Relaxed structures: Al0.1875Ga0.8125As0.6875P0.3125/In0.0625Al0.0625Ga0.875As on Al0.6875Ga0.3125As(001)

Each layer is strained to the substrate's lattice, and an alloy is one quasirandom cell.

Bulk Al0.1875Ga0.8125As0.6875P0.3125, strained in its (001) plane (3 Al, 11 As, 13 Ga and 5 P atoms), relaxed in r2SCAN+rVV10:
32
Lattice="8.0059 0 0 0 8.0059 0 0 0 11.0361" pbc="T T T"
Ga 4.055 0.002 0.643
Ga 4.008 4.002 0.621
Ga 8.002 3.959 0.649
Al 7.953 0.046 0.676
As 2.008 0.006 2.028
P 5.997 0.007 2.03
As 2.009 3.996 2.033
As 5.998 3.998 2.037
Ga 2.009 2.006 3.446
Ga 5.996 1.958 3.398
Ga 2.002 6 3.437
Ga 6.003 6.05 3.389
As 4.018 2.004 4.829
As 7.99 2 4.83
As 4.019 6.003 4.827
As 7.989 6.005 4.828
Ga 4.005 0.005 6.22
Ga 4.056 3.998 6.247
Al -0.001 8.003 6.232
Ga 7.953 4.005 6.255
As 2.009 0.01 7.627
As 5.997 0.005 7.625
As 2.01 3.994 7.621
P 5.996 3.995 7.623
Ga 5.997 2.047 9.004
Ga 2.049 6.006 9.013
Ga 5.958 5.956 8.97
Al 2.006 1.999 9.053
P 4.019 2.004 10.347
P 7.989 2.001 10.342
P 4.018 6.001 10.349
As 7.992 6.005 10.347

Bulk In0.0625Al0.0625Ga0.875As, strained in its (001) plane (1 Al, 16 As, 14 Ga and 1 In atoms), relaxed in r2SCAN+rVV10:
32
Lattice="8.0059 0 0 0 8.0059 0 0 0 11.3931" pbc="T T T"
Ga 0.017 4.019 0.684
Ga 3.986 4.018 0.687
Al 0.017 7.992 0.689
Ga 3.985 7.991 0.69
As 2 0.002 2.139
As 2.001 4.002 2.137
As 6.004 4.091 2.052
As 6.006 7.913 2.05
Ga 2.004 2.003 3.568
In 6.003 1.999 3.559
Ga 2.003 6.005 3.562
Ga 6.002 6.003 3.556
As 4.004 6.003 4.985
As 8.005 6.004 4.984
As 0.089 2.001 5.068
As 3.915 2.002 5.069
Ga 0.015 4.02 6.433
Ga 3.989 4.019 6.434
Ga 0.015 7.989 6.434
Ga 3.988 7.989 6.434
As 6.004 0 7.834
As 6.004 4.004 7.833
As 2.003 4.016 7.855
As 2.001 7.992 7.857
Ga 2.001 2.003 9.258
Ga 6.004 2.003 9.256
Ga 2.001 6.003 9.256
Ga 6.004 6.003 9.254
As 0.001 2.001 10.68
As 4.002 2.002 10.68
As 0.014 6.008 10.657
As 3.989 6.005 10.657

A superlattice of the two layers (6 Al, 42 As, 40 Ga, 2 In and 6 P atoms), relaxed in r2SCAN:
96
Lattice="8.0059 0 0 0 8.0059 0 0 0 33.6437" pbc="T T T"
Ga 0.013 4.02 0.655
Ga 3.988 4.025 0.661
Ga 4.023 7.985 0.709
Al 7.977 7.986 0.707
As 6.005 4.008 2.039
P 6.003 8 2.043
As 1.999 4.029 2.077
As 1.996 7.98 2.097
Ga 6.006 1.958 3.4
Ga 6.003 6.047 3.415
Ga 1.999 2.011 3.458
Ga 2.001 5.995 3.509
As 4.021 2.005 4.829
As 7.987 2.001 4.848
As 4.03 6.002 4.864
As 7.978 6.004 4.867
Ga 4.009 0.013 6.238
Al 8.002 0.002 6.253
Ga 4.06 3.991 6.261
Ga 7.95 4 6.273
As 2.009 0.014 7.639
As 5.998 0.009 7.641
As 2.012 3.99 7.631
P 5.996 3.993 7.637
Ga 5.999 2.048 9.009
Ga 2.05 6.005 9.018
Ga 5.959 5.956 8.978
Al 2.007 2.001 9.062
P 4.023 2.004 10.346
P 7.987 2.003 10.343
P 4.02 6.002 10.352
As 7.991 6.002 10.355
Ga 4.061 0.006 11.675
Al 7.947 0.05 11.705
Ga 4.012 3.998 11.653
Ga 8 3.953 11.692
As 2.008 0.019 13.031
P 5.997 0.011 13.069
As 2.014 3.985 13.059
As 5.995 3.995 13.081
Ga 5.992 1.956 14.448
Ga 2.003 6.012 14.414
Ga 6.003 6.053 14.424
Ga 2.015 1.994 14.474
As 0.017 6.02 15.82
As 3.986 6.016 15.823
As 4.008 1.991 15.884
As 8.002 1.99 15.862
Ga 0.01 4.023 17.234
Ga 3.992 4.026 17.246
Al 0.021 7.989 17.26
Ga 3.98 7.983 17.269
As 6.006 4.097 18.61
As 6.008 7.907 18.612
As 1.999 4.006 18.683
As 1.997 8.004 18.707
Ga 2.003 2.007 20.116
In 6.004 2 20.108
Ga 2.001 6 20.116
Ga 6.004 6.002 20.113
As 0 6.003 21.534
As 4.003 6.001 21.533
As 0.09 2.003 21.613
As 3.914 2.003 21.612
Ga 0.014 4.019 22.975
Ga 3.989 4.019 22.974
Ga 0.015 7.99 22.974
Ga 3.988 7.99 22.973
As 6.004 0 24.37
As 2.003 4.016 24.39
As 6.003 4.004 24.37
As 2.002 7.993 24.392
Ga 2.002 2.004 25.788
Ga 6.005 2.005 25.788
Ga 2.002 6.002 25.785
Ga 6.005 6.003 25.786
As 0.002 2.003 27.207
As 4.001 2.003 27.206
As 0.015 6.006 27.184
As 3.988 6.003 27.183
Ga 0.021 4.019 28.603
Ga 3.983 4.018 28.605
Al 0.018 7.993 28.599
Ga 3.985 7.992 28.601
As 2 0.002 30.042
As 6.004 4.092 29.959
As 6.007 7.912 29.953
As 2.003 4.003 30.061
Ga 2.005 1.992 31.476
In 6.004 1.998 31.458
Ga 2 6.015 31.472
Ga 6.004 6.004 31.454
As 4.009 6.015 32.88
As 7.997 6.018 32.88
As 0.087 1.985 32.971
As 3.919 1.991 32.972
